Relaxed structures from a DFT study of these cases:
- a single Cu adatom on bare α-Al2O3(0001)
- a 2-atom Cu cluster on bare α-Al2O3(0001)
- a 3-atom Cu cluster on bare α-Al2O3(0001)
- a 4-atom Cu cluster on bare α-Al2O3(0001)
- a 5-atom Cu cluster on bare α-Al2O3(0001)
- a 6-atom Cu cluster on bare α-Al2O3(0001)

They can include metastable forms and reference structures, such as a clean host or a free molecule. Learned potentials proposed many of the starting structures, and made any amorphous part.

A slab (Al56Cu5O84, net moment 1 μB), relaxed in rev-vdW-DF2 with the first 35 atoms held:
145
Lattice="12.5758 0 0 -6.2879 10.891 0 0 0 25.3" pbc="T T F"
Al 0.001 0 2
Al 8.085 1.556 2
Al 3.594 3.112 2
Al -0.897 4.668 2
Al 7.187 6.224 2
Al 2.696 7.78 2
Al -1.796 9.336 2
O 11.002 0.59 2.137
O 1.299 1.069 2.137
O 3.871 1.453 2.137
O 6.511 2.146 2.137
O 9.383 2.625 2.137
O -0.621 3.009 2.137
O 2.019 3.702 2.137
O 4.892 4.181 2.137
O 7.464 4.565 2.137
O -2.472 5.258 2.137
O 0.401 5.737 2.137
O 2.972 6.121 2.137
O 5.612 6.814 2.137
O -4.091 7.293 2.137
O -1.519 7.677 2.137
O 1.121 8.369 2.137
O 3.994 8.848 2.137
O 6.565 9.233 2.137
O -3.37 9.925 2.137
O -0.498 10.404 2.137
O 2.074 10.789 2.137
Al 5.39 1.038 3.002
Al 0.899 2.593 3.002
Al 8.984 4.149 3.002
Al 4.492 5.705 3.002
Al 0.001 7.261 3.002
Al -4.49 8.817 3.002
Al 3.594 10.373 3.002
Al 2.697 0.52 3.307
Al 10.782 2.075 3.298
Al 6.286 3.632 3.301
Al 1.799 5.185 3.305
Al -2.696 6.742 3.306
Al 5.391 8.298 3.306
Al 0.899 9.853 3.298
O 4.269 0.064 4.299
O 6.784 0.557 4.28
O 9.604 0.933 4.278
O -0.209 1.621 4.3
O 2.296 2.117 4.301
O 5.1 2.494 4.296
O 7.869 3.185 4.28
O 10.389 3.674 4.296
O 0.612 4.051 4.305
O 3.374 4.73 4.304
O 5.891 5.228 4.302
O 8.698 5.607 4.308
O -1.116 6.29 4.306
O 1.402 6.779 4.304
O 4.209 7.155 4.3
O 6.973 7.844 4.311
O -3.085 8.335 4.317
O -0.288 8.707 4.302
O 2.48 9.388 4.294
O 5 9.887 4.302
O -4.773 10.271 4.314
Al 8.083 1.56 5.139
Al 0.005 0 5.207
Al 3.592 3.11 5.206
Al -0.903 4.67 5.198
Al 7.181 6.223 5.211
Al 2.705 7.772 5.197
Al -1.796 9.343 5.205
Al 5.381 1.048 5.635
Al 0.909 2.59 5.612
Al 8.975 4.163 5.63
Al 4.494 5.705 5.622
Al -0.002 7.254 5.606
Al -4.491 8.815 5.634
Al 3.606 10.361 5.624
O 8.356 0.108 6.43
O 11.204 0.482 6.475
O 3.862 1.666 6.5
O 6.703 2.059 6.463
O 9.201 2.524 6.46
O -0.613 3.21 6.516
O 2.185 3.59 6.527
O 4.707 4.084 6.519
O 7.458 4.771 6.513
O -2.288 5.141 6.519
O 0.217 5.648 6.532
O 2.98 6.326 6.519
O 5.78 6.704 6.535
O 8.309 7.192 6.537
O 1.287 8.258 6.519
O 3.8 8.741 6.516
O 6.571 9.438 6.538
O -3.192 9.813 6.538
O -0.687 10.284 6.477
O 1.112 0.992 6.558
O -1.477 7.871 6.577
Al 10.765 2.054 7.404
Al 0.906 9.883 7.383
Al 6.276 3.613 7.501
Al 1.807 5.181 7.524
Al -2.704 6.725 7.548
Al 2.721 0.523 7.55
Al 5.376 8.312 7.551
Al 8.085 1.55 7.694
Al 3.621 3.085 7.818
Al -0.916 4.655 7.805
Al 7.189 6.205 7.818
Al 2.707 7.796 7.808
Al -1.784 9.37 7.833
Al 6.261 10.882 7.83
O 6.931 0.453 8.539
O 9.619 1.086 8.525
O 4.14 0.004 8.693
O -0.445 1.536 8.725
O 2.489 1.998 8.709
O 5.144 2.655 8.664
O 7.705 3.06 8.663
O 10.522 3.525 8.681
O 0.608 4.25 8.682
O 3.196 4.622 8.687
O 6.073 5.091 8.701
O 8.705 5.776 8.703
O -1.318 6.162 8.712
O 1.583 6.68 8.678
Al -0.014 7.245 8.733
O 4.207 7.367 8.709
O 6.785 7.742 8.7
O -2.898 8.232 8.706
O -0.232 8.948 8.735
O 2.298 9.354 8.67
O 5.116 9.801 8.7
O -4.774 10.483 8.704
Al 0.905 2.584 8.789
Al 4.495 5.699 8.853
Al -4.487 8.817 8.862
Al 5.426 1.043 9.241
Al 8.973 4.153 9.18
Al 3.59 10.406 9.261
Cu 1.074 10.029 10.244
Cu 10.237 2.18 10.333
Cu 7.826 2.42 10.676
Cu 8.965 0.477 11.45
Cu 6.349 0.778 11.607

A slab (Al56Cu5O84, net moment 1 μB), relaxed in PBEsol with the first 35 atoms held:
145
Lattice="12.5758 0 0 -6.2879 10.891 0 0 0 25.3" pbc="T T F"
Al 0.001 0 2
Al 8.085 1.556 2
Al 3.594 3.112 2
Al -0.897 4.668 2
Al 7.187 6.224 2
Al 2.696 7.78 2
Al -1.796 9.336 2
O 11.002 0.59 2.137
O 1.299 1.069 2.137
O 3.871 1.453 2.137
O 6.511 2.146 2.137
O 9.383 2.625 2.137
O -0.621 3.009 2.137
O 2.019 3.702 2.137
O 4.892 4.181 2.137
O 7.464 4.565 2.137
O -2.472 5.258 2.137
O 0.401 5.737 2.137
O 2.972 6.121 2.137
O 5.612 6.814 2.137
O -4.091 7.293 2.137
O -1.519 7.677 2.137
O 1.121 8.369 2.137
O 3.994 8.848 2.137
O 6.565 9.233 2.137
O -3.37 9.925 2.137
O -0.498 10.404 2.137
O 2.074 10.789 2.137
Al 5.39 1.038 3.002
Al 0.899 2.593 3.002
Al 8.984 4.149 3.002
Al 4.492 5.705 3.002
Al 0.001 7.261 3.002
Al -4.49 8.817 3.002
Al 3.594 10.373 3.002
Al 2.695 0.522 3.296
Al 10.777 2.071 3.298
Al 6.289 3.632 3.301
Al 1.801 5.18 3.292
Al -2.701 6.742 3.296
Al 5.394 8.299 3.295
Al 0.902 9.86 3.291
O 4.272 0.069 4.289
O 6.784 0.559 4.286
O 9.592 0.931 4.289
O -0.211 1.629 4.287
O 2.299 2.123 4.291
O 5.104 2.487 4.286
O 7.867 3.171 4.301
O 10.378 3.663 4.293
O 0.603 4.065 4.31
O 3.374 4.734 4.288
O 5.897 5.224 4.292
O 8.699 5.6 4.295
O -1.111 6.281 4.299
O 1.399 6.788 4.28
O 4.217 7.151 4.273
O 6.985 7.845 4.286
O -3.069 8.335 4.308
O -0.294 8.712 4.294
O 2.465 9.389 4.293
O 4.994 9.893 4.287
O -4.768 10.271 4.292
Al 0.001 0.005 5.184
Al 8.079 1.547 5.199
Al 3.6 3.118 5.191
Al -0.928 4.65 5.209
Al 7.187 6.226 5.197
Al 2.727 7.765 5.154
Al -1.797 9.366 5.205
Al 0.003 7.258 5.503
Al 5.389 1.058 5.599
Al 0.9 2.599 5.601
Al 8.967 4.137 5.612
Al 4.505 5.695 5.635
Al -4.483 8.81 5.602
Al 3.595 10.381 5.629
O 8.347 0.111 6.468
O 11.196 0.493 6.47
O 1.123 0.985 6.497
O 3.882 1.659 6.504
O 6.673 2.029 6.521
O 9.2 2.518 6.514
O -0.6 3.237 6.517
O 2.191 3.598 6.497
O 4.708 4.06 6.471
O 7.466 4.77 6.511
O -2.305 5.13 6.498
O 2.967 6.343 6.463
O 5.801 6.719 6.473
O 8.308 7.198 6.511
O 1.23 8.218 6.539
O 3.798 8.728 6.453
O 6.584 9.441 6.487
O -3.18 9.799 6.505
O -0.692 10.32 6.491
O 0.232 5.732 6.572
O -1.433 7.842 6.572
Al 2.697 0.534 7.507
Al 10.768 2.04 7.528
Al 6.271 3.65 7.529
Al 1.85 5.171 7.5
Al 5.394 8.303 7.468
Al 0.887 9.89 7.471
Al -2.728 6.714 7.551
Al 2.738 7.778 7.722
Al 12.56 0.002 7.773
Al 8.107 1.535 7.807
Al 3.613 3.149 7.793
Al -0.914 4.651 7.834
Al 7.135 6.217 7.804
Al -1.796 9.351 7.837
Al -0.045 7.263 8.133
O 2.318 9.342 8.546
O 3.23 4.69 8.625
O -1.308 6.194 8.636
O 1.558 6.697 8.639
O 4.228 7.347 8.639
O -0.237 8.917 8.634
O 5.145 9.777 8.604
O -4.771 10.492 8.645
O 6.972 0.433 8.683
Al 5.394 1.056 8.746
O 9.619 1.078 8.662
O -0.402 1.521 8.664
O 2.494 2.018 8.654
O 5.111 2.72 8.682
O 7.67 3.061 8.673
O -2.029 3.533 8.682
O 0.643 4.268 8.665
O 6.011 5.128 8.651
O 8.672 5.805 8.677
O 6.76 7.756 8.663
O -2.922 8.226 8.665
O -2.203 10.873 8.675
Al 0.907 2.594 8.751
Al 8.966 4.141 8.797
Al -4.503 8.823 8.755
Al 3.628 10.349 9.211
Al 4.498 5.697 9.299
Cu 2.053 6.587 10.499
Cu 1.894 9.087 10.5
Cu 4.056 8.099 10.59
Cu 4.007 5.994 11.689
Cu 2.509 7.86 12.377

A slab (Al56Cu5O84, net moment 1 μB), relaxed in rev-vdW-DF2 with the first 35 atoms held:
145
Lattice="12.5758 0 0 -6.2879 10.891 0 0 0 25.3" pbc="T T F"
Al 0.001 0 2
Al 8.085 1.556 2
Al 3.594 3.112 2
Al -0.897 4.668 2
Al 7.187 6.224 2
Al 2.696 7.78 2
Al -1.796 9.336 2
O 11.002 0.59 2.137
O 1.299 1.069 2.137
O 3.871 1.453 2.137
O 6.511 2.146 2.137
O 9.383 2.625 2.137
O -0.621 3.009 2.137
O 2.019 3.702 2.137
O 4.892 4.181 2.137
O 7.464 4.565 2.137
O -2.472 5.258 2.137
O 0.401 5.737 2.137
O 2.972 6.121 2.137
O 5.612 6.814 2.137
O -4.091 7.293 2.137
O -1.519 7.677 2.137
O 1.121 8.369 2.137
O 3.994 8.848 2.137
O 6.565 9.233 2.137
O -3.37 9.925 2.137
O -0.498 10.404 2.137
O 2.074 10.789 2.137
Al 5.39 1.038 3.002
Al 0.899 2.593 3.002
Al 8.984 4.149 3.002
Al 4.492 5.705 3.002
Al 0.001 7.261 3.002
Al -4.49 8.817 3.002
Al 3.594 10.373 3.002
Al 2.695 0.522 3.305
Al 10.777 2.071 3.306
Al 6.289 3.632 3.308
Al 1.801 5.179 3.3
Al -2.701 6.742 3.305
Al 5.395 8.299 3.302
Al 0.902 9.861 3.299
O 4.272 0.069 4.297
O 6.786 0.559 4.296
O 9.592 0.931 4.298
O -0.213 1.627 4.298
O 2.299 2.122 4.299
O 5.103 2.489 4.296
O 7.867 3.171 4.307
O 10.379 3.663 4.301
O 0.603 4.066 4.32
O 3.373 4.733 4.297
O 5.898 5.226 4.3
O 8.699 5.601 4.302
O -1.112 6.281 4.31
O 1.401 6.787 4.291
O 4.216 7.153 4.283
O 6.984 7.844 4.296
O -3.067 8.333 4.321
O -0.294 8.713 4.306
O 2.465 9.386 4.301
O 4.995 9.893 4.296
O -4.769 10.27 4.3
Al 0.002 0.003 5.197
Al 8.079 1.55 5.21
Al 3.597 3.116 5.202
Al -0.929 4.649 5.22
Al 7.189 6.225 5.209
Al 2.726 7.766 5.167
Al -1.797 9.369 5.215
Al 0.003 7.257 5.522
Al 5.389 1.059 5.621
Al 0.898 2.597 5.622
Al 8.967 4.138 5.632
Al 4.507 5.694 5.648
Al -4.483 8.811 5.624
Al 3.594 10.381 5.641
O 8.347 0.109 6.489
O 11.193 0.491 6.493
O 1.123 0.978 6.514
O 3.876 1.659 6.52
O 6.679 2.034 6.536
O 9.202 2.518 6.53
O -0.606 3.236 6.534
O 2.191 3.601 6.512
O 4.71 4.062 6.493
O 7.462 4.77 6.525
O -2.304 5.131 6.515
O 2.971 6.342 6.484
O 5.797 6.721 6.495
O 8.309 7.195 6.529
O 3.799 8.73 6.475
O 6.579 9.439 6.504
O -3.176 9.801 6.524
O -0.69 10.317 6.507
O 0.233 5.727 6.593
O -1.433 7.838 6.6
O 1.232 8.222 6.557
Al 2.695 0.533 7.522
Al 10.768 2.042 7.543
Al 6.274 3.648 7.544
Al 1.85 5.168 7.517
Al 5.393 8.303 7.494
Al 0.889 9.892 7.489
Al -2.732 6.711 7.567
Al 2.739 7.779 7.746
Al 12.562 -0.001 7.795
Al 8.106 1.541 7.826
Al 3.61 3.144 7.813
Al 7.137 6.216 7.824
Al -0.916 4.644 7.853
Al -1.799 9.354 7.856
Al -0.049 7.26 8.175
O 3.231 4.685 8.649
O 2.321 9.342 8.579
O 5.142 9.78 8.631
O 6.97 0.44 8.712
O 9.617 1.08 8.686
O -0.398 1.521 8.692
O 2.487 2.019 8.685
O 5.11 2.712 8.708
O 7.675 3.066 8.704
O -2.034 3.534 8.712
O 0.64 4.26 8.696
O 6.012 5.126 8.676
O 8.669 5.8 8.708
O -1.311 6.187 8.665
O 1.557 6.696 8.664
O 4.223 7.345 8.676
O 6.766 7.755 8.694
O -2.927 8.229 8.694
O -0.24 8.919 8.663
O -4.772 10.486 8.677
O -2.2 10.875 8.706
Al 5.394 1.054 8.864
Al 0.905 2.592 8.865
Al 8.967 4.142 8.9
Al -4.504 8.822 8.868
Al 3.626 10.354 9.24
Al 4.498 5.692 9.319
Cu 1.999 6.559 10.569
Cu 1.827 9.106 10.558
Cu 4.037 8.119 10.674
Cu 4.013 5.953 11.737
Cu 2.445 7.861 12.461

A slab (Al56Cu6O84), relaxed in r2SCAN+rVV10 with the first 35 atoms held:
146
Lattice="12.5758 0 0 -6.2879 10.891 0 0 0 25.3" pbc="T T F"
Al 0.001 0 2
Al 8.085 1.556 2
Al 3.594 3.112 2
Al -0.897 4.668 2
Al 7.187 6.224 2
Al 2.696 7.78 2
Al -1.796 9.336 2
O 11.002 0.59 2.137
O 1.299 1.069 2.137
O 3.871 1.453 2.137
O 6.511 2.146 2.137
O 9.383 2.625 2.137
O -0.621 3.009 2.137
O 2.019 3.702 2.137
O 4.892 4.181 2.137
O 7.464 4.565 2.137
O -2.472 5.258 2.137
O 0.401 5.737 2.137
O 2.972 6.121 2.137
O 5.612 6.814 2.137
O -4.091 7.293 2.137
O -1.519 7.677 2.137
O 1.121 8.369 2.137
O 3.994 8.848 2.137
O 6.565 9.233 2.137
O -3.37 9.925 2.137
O -0.498 10.404 2.137
O 2.074 10.789 2.137
Al 5.39 1.038 3.002
Al 0.899 2.593 3.002
Al 8.984 4.149 3.002
Al 4.492 5.705 3.002
Al 0.001 7.261 3.002
Al -4.49 8.817 3.002
Al 3.594 10.373 3.002
Al 2.694 0.519 3.278
Al 10.78 2.075 3.285
Al 6.288 3.63 3.285
Al 1.797 5.188 3.286
Al -2.694 6.741 3.277
Al 5.392 8.298 3.286
Al 0.9 9.855 3.277
O 4.276 0.073 4.255
O 6.8 0.567 4.275
O 9.595 0.936 4.287
O -0.217 1.617 4.287
O 2.294 2.124 4.284
O 5.106 2.497 4.284
O 7.871 3.179 4.285
O 10.387 3.671 4.287
O 0.615 4.041 4.285
O 3.376 4.731 4.299
O 5.894 5.226 4.299
O 8.693 5.592 4.284
O -1.111 6.276 4.275
O 1.407 6.777 4.284
O 4.206 7.159 4.3
O 6.963 7.841 4.284
O -3.098 8.334 4.255
O -0.277 8.708 4.255
O 2.49 9.399 4.284
O 4.99 9.895 4.285
O -4.788 10.272 4.275
Al -1.796 9.335 5.11
Al 8.082 1.564 5.178
Al 3.594 3.113 5.187
Al -0.89 4.666 5.178
Al 7.186 6.224 5.186
Al 2.695 7.779 5.187
Al 6.284 10.885 5.178
Al 5.393 1.051 5.597
Al 0.895 2.6 5.578
Al 8.979 4.143 5.578
Al 4.492 5.705 5.608
Al 0.011 7.252 5.597
Al -4.503 8.812 5.597
Al 3.602 10.373 5.576
O 3.861 1.683 6.441
O 8.291 7.169 6.441
O -1.526 7.888 6.393
O 1.325 8.262 6.441
O -3.184 9.825 6.394
O -0.677 10.293 6.394
O 8.375 0.099 6.482
O 11.17 0.474 6.491
O 1.118 0.979 6.48
O 6.7 2.029 6.477
O 9.199 2.536 6.49
O -0.606 3.213 6.49
O 2.17 3.57 6.536
O 4.708 4.082 6.505
O 7.503 4.761 6.536
O -2.304 5.146 6.481
O 0.205 5.631 6.477
O 2.979 6.33 6.505
O 5.79 6.704 6.505
O 3.804 8.786 6.539
O 6.573 9.455 6.477
Al 2.717 0.5 7.349
Al -2.688 6.77 7.349
Al 0.872 9.844 7.349
Al 10.78 2.075 7.487
Al 6.279 3.604 7.519
Al 1.779 5.208 7.519
Al 5.42 8.302 7.52
Al -1.796 9.335 7.649
Al 8.056 1.546 7.77
Al 3.613 3.086 7.79
Al -0.892 4.699 7.769
Al 7.2 6.253 7.79
Al 2.663 7.775 7.791
Al -6.262 10.871 7.771
O -2.956 8.238 8.469
O -0.265 8.879 8.469
O -2.166 10.889 8.469
O 6.91 0.418 8.612
O 9.591 1.132 8.616
O -0.385 1.516 8.617
O 5.12 2.63 8.642
O -2.017 3.576 8.617
O 3.195 4.626 8.647
O 6.075 5.122 8.647
O -1.296 6.254 8.611
O 1.515 6.699 8.642
O 4.206 7.367 8.647
O 6.842 7.786 8.642
O -4.713 10.443 8.612
O 2.481 1.95 8.679
Al 0.904 2.606 8.687
O 7.677 3.062 8.653
Al 8.971 4.147 8.687
O 0.61 4.268 8.652
O 8.749 5.841 8.679
O 2.245 9.324 8.678
O 5.19 9.785 8.652
Al 3.603 10.362 8.672
Al 4.492 5.705 8.793
Al 5.357 1.006 9.19
Al -0.01 7.306 9.19
Al -4.446 8.803 9.191
Cu 2.842 0.167 10.209
Cu -2.463 7.044 10.209
Cu 0.522 9.904 10.209
Cu -0.815 8.31 11.355
Cu -3.174 8.999 11.356
Cu -1.398 10.697 11.355

A slab (Al56Cu6O84), relaxed in r2SCAN+rVV10 with the first 35 atoms held:
146
Lattice="12.5758 0 0 -6.2879 10.891 0 0 0 25.3" pbc="T T F"
Al 0.001 0 2
Al 8.085 1.556 2
Al 3.594 3.112 2
Al -0.897 4.668 2
Al 7.187 6.224 2
Al 2.696 7.78 2
Al -1.796 9.336 2
O 11.002 0.59 2.137
O 1.299 1.069 2.137
O 3.871 1.453 2.137
O 6.511 2.146 2.137
O 9.383 2.625 2.137
O -0.621 3.009 2.137
O 2.019 3.702 2.137
O 4.892 4.181 2.137
O 7.464 4.565 2.137
O -2.472 5.258 2.137
O 0.401 5.737 2.137
O 2.972 6.121 2.137
O 5.612 6.814 2.137
O -4.091 7.293 2.137
O -1.519 7.677 2.137
O 1.121 8.369 2.137
O 3.994 8.848 2.137
O 6.565 9.233 2.137
O -3.37 9.925 2.137
O -0.498 10.404 2.137
O 2.074 10.789 2.137
Al 5.39 1.038 3.002
Al 0.899 2.593 3.002
Al 8.984 4.149 3.002
Al 4.492 5.705 3.002
Al 0.001 7.261 3.002
Al -4.49 8.817 3.002
Al 3.594 10.373 3.002
Al 2.694 0.52 3.278
Al 10.78 2.075 3.286
Al 6.288 3.63 3.287
Al 1.797 5.188 3.287
Al -2.694 6.741 3.278
Al 5.392 8.298 3.287
Al 0.9 9.855 3.278
O 4.276 0.073 4.255
O 6.799 0.567 4.275
O 9.595 0.936 4.287
O -0.217 1.618 4.287
O 2.294 2.124 4.283
O 5.106 2.497 4.284
O 7.871 3.178 4.285
O 10.387 3.67 4.287
O 0.614 4.042 4.285
O 3.377 4.731 4.299
O 5.894 5.226 4.299
O 8.693 5.592 4.283
O -1.111 6.276 4.275
O 1.407 6.777 4.285
O 4.206 7.158 4.299
O 6.964 7.841 4.284
O -3.098 8.334 4.255
O -0.277 8.709 4.255
O 2.49 9.399 4.283
O 4.991 9.895 4.285
O -4.788 10.272 4.275
Al -1.796 9.335 5.108
Al 8.083 1.563 5.177
Al 3.593 3.113 5.186
Al -0.891 4.666 5.177
Al 7.187 6.223 5.186
Al 2.696 7.78 5.186
Al 6.284 10.886 5.177
Al 5.394 1.052 5.598
Al 0.895 2.601 5.58
Al 8.979 4.142 5.58
Al 4.492 5.705 5.608
Al 0.012 7.251 5.598
Al -4.504 8.812 5.598
Al 3.602 10.372 5.58
O 3.86 1.683 6.44
O 8.292 7.169 6.44
O -1.525 7.888 6.394
O 1.325 8.264 6.44
O -3.185 9.825 6.394
O -0.678 10.294 6.394
O 8.373 0.099 6.48
O 11.172 0.475 6.49
O 1.119 0.978 6.48
O 6.7 2.03 6.478
O 9.198 2.535 6.49
O -0.606 3.215 6.49
O 2.171 3.571 6.534
O 4.708 4.083 6.507
O 7.5 4.762 6.534
O -2.303 5.147 6.48
O 0.206 5.631 6.478
O 2.979 6.33 6.507
O 5.789 6.703 6.507
O 3.804 8.782 6.534
O 6.571 9.455 6.478
Al 2.716 0.501 7.346
Al -2.689 6.769 7.346
Al 0.874 9.845 7.346
Al 10.78 2.075 7.483
Al 6.279 3.605 7.517
Al 1.78 5.208 7.518
Al 5.418 8.302 7.518
Al -1.796 9.335 7.646
Al 8.056 1.546 7.768
Al 3.613 3.087 7.79
Al -0.892 4.699 7.768
Al 7.2 6.253 7.79
Al 2.664 7.776 7.79
Al -6.264 10.871 7.768
O -2.954 8.236 8.47
O -0.265 8.882 8.47
O -2.168 10.889 8.47
O 6.909 0.419 8.612
O 9.591 1.132 8.617
O -0.385 1.516 8.617
O 5.119 2.63 8.643
O -2.018 3.576 8.617
O 3.195 4.626 8.647
O 6.075 5.121 8.647
O -1.294 6.255 8.612
O 1.516 6.7 8.643
O 4.206 7.368 8.647
O 6.842 7.785 8.643
O -4.715 10.441 8.612
O 2.48 1.952 8.677
Al 0.903 2.606 8.7
O 7.679 3.062 8.652
Al 8.971 4.147 8.701
O 0.61 4.267 8.652
O 8.749 5.839 8.677
O 2.248 9.325 8.677
O 5.188 9.786 8.652
Al 3.602 10.363 8.7
Al 4.492 5.705 8.788
Al 5.354 1.005 9.19
Al -0.009 7.309 9.19
Al -4.444 8.802 9.19
Cu 2.837 0.142 10.203
Cu -2.438 7.053 10.203
Cu 0.501 9.92 10.203
Cu -0.811 8.324 11.358
Cu -3.165 8.988 11.358
Cu -1.413 10.694 11.358

A slab (Al56Cu6O84), relaxed in r2SCAN+rVV10 with the first 35 atoms held:
146
Lattice="12.5758 0 0 -6.2879 10.891 0 0 0 25.3" pbc="T T F"
Al 0.001 0 2
Al 8.085 1.556 2
Al 3.594 3.112 2
Al -0.897 4.668 2
Al 7.187 6.224 2
Al 2.696 7.78 2
Al -1.796 9.336 2
O 11.002 0.59 2.137
O 1.299 1.069 2.137
O 3.871 1.453 2.137
O 6.511 2.146 2.137
O 9.383 2.625 2.137
O -0.621 3.009 2.137
O 2.019 3.702 2.137
O 4.892 4.181 2.137
O 7.464 4.565 2.137
O -2.472 5.258 2.137
O 0.401 5.737 2.137
O 2.972 6.121 2.137
O 5.612 6.814 2.137
O -4.091 7.293 2.137
O -1.519 7.677 2.137
O 1.121 8.369 2.137
O 3.994 8.848 2.137
O 6.565 9.233 2.137
O -3.37 9.925 2.137
O -0.498 10.404 2.137
O 2.074 10.789 2.137
Al 5.39 1.038 3.002
Al 0.899 2.593 3.002
Al 8.984 4.149 3.002
Al 4.492 5.705 3.002
Al 0.001 7.261 3.002
Al -4.49 8.817 3.002
Al 3.594 10.373 3.002
Al 2.689 0.517 3.286
Al 10.785 2.075 3.279
Al 6.293 3.639 3.277
Al 1.797 5.191 3.286
Al -2.697 6.74 3.287
Al 5.389 8.3 3.291
Al 0.903 9.845 3.28
O 4.277 0.057 4.292
O 6.785 0.568 4.263
O 9.608 0.928 4.256
O -0.193 1.618 4.278
O 2.326 2.109 4.31
O 5.09 2.488 4.287
O 7.851 3.165 4.272
O 10.388 3.675 4.272
O 0.624 4.044 4.282
O 3.376 4.736 4.283
O 5.885 5.228 4.28
O 8.691 5.6 4.281
O -1.108 6.296 4.279
O 1.4 6.792 4.282
O 4.204 7.153 4.28
O 6.969 7.841 4.293
O -3.097 8.334 4.284
O -0.297 8.732 4.302
O 2.478 9.395 4.275
O 4.999 9.891 4.282
O -4.777 10.27 4.291
Al 8.115 1.541 5.127
Al 3.596 3.15 5.194
Al -0.894 4.675 5.168
Al 7.177 6.221 5.191
Al 2.7 7.781 5.185
Al -1.83 9.315 5.199
Al -6.286 10.888 5.187
Al 5.395 1.033 5.48
Al 0.915 2.585 5.59
Al 8.981 4.17 5.606
Al 4.494 5.727 5.596
Al -0.001 7.266 5.595
Al -4.51 8.802 5.609
Al 3.604 10.357 5.617
O 8.347 0.117 6.411
O 11.207 0.494 6.435
O 9.176 2.514 6.394
O 7.448 4.78 6.444
O 1.115 0.986 6.527
O 6.612 1.999 6.511
O -0.602 3.21 6.458
O 2.221 3.569 6.493
O 4.704 4.086 6.483
O -2.275 5.153 6.453
O 0.224 5.642 6.475
O 2.983 6.325 6.488
O 5.779 6.698 6.506
O 8.3 7.182 6.498
O -1.506 7.903 6.498
O 1.297 8.264 6.478
O 3.808 8.731 6.463
O 6.564 9.441 6.502
O -3.208 9.797 6.484
O -0.675 10.398 6.546
O 3.979 1.612 6.586
Al 10.755 2.078 7.35
Al 6.307 3.666 7.439
Al 2.657 0.478 7.544
Al 1.8 5.203 7.481
Al -2.714 6.694 7.518
Al 5.369 8.319 7.52
Al 0.959 9.836 7.467
Al 8.128 1.562 7.686
Al -0.919 4.663 7.748
Al 3.607 3.127 7.822
Al 7.213 6.201 7.792
Al 2.713 7.821 7.783
Al -1.816 9.301 7.812
Al 6.223 10.878 7.796
Al 5.338 1.016 8.07
O 9.64 1.093 8.473
O 7.723 3.105 8.524
O 10.511 3.538 8.548
O 6.944 0.467 8.556
O 2.474 2.005 8.645
O 5.176 2.669 8.635
O 0.615 4.251 8.607
O 6.064 5.097 8.647
O 8.719 5.715 8.629
O -1.288 6.185 8.633
O 1.585 6.687 8.626
O 6.78 7.732 8.649
O -0.257 8.917 8.628
O 2.336 9.363 8.61
O 5.087 9.807 8.641
O -2.202 10.848 8.606
O -0.436 1.549 8.678
O 3.2 4.648 8.651
O 4.211 7.372 8.654
O -2.942 8.198 8.656
O -4.815 10.462 8.662
Al 0.903 2.598 8.775
Al 4.498 5.722 8.792
Al 0.008 7.256 8.803
Al -4.511 8.807 8.839
Al 8.993 4.107 9.267
Al 3.571 10.423 9.276
Cu 10.602 2.108 10.189
Cu 6.649 2.756 10.315
Cu 7.384 0.323 10.428
Cu 8.769 2.944 11.397
Cu 9.382 0.595 11.547
Cu 7.105 1.551 12.321
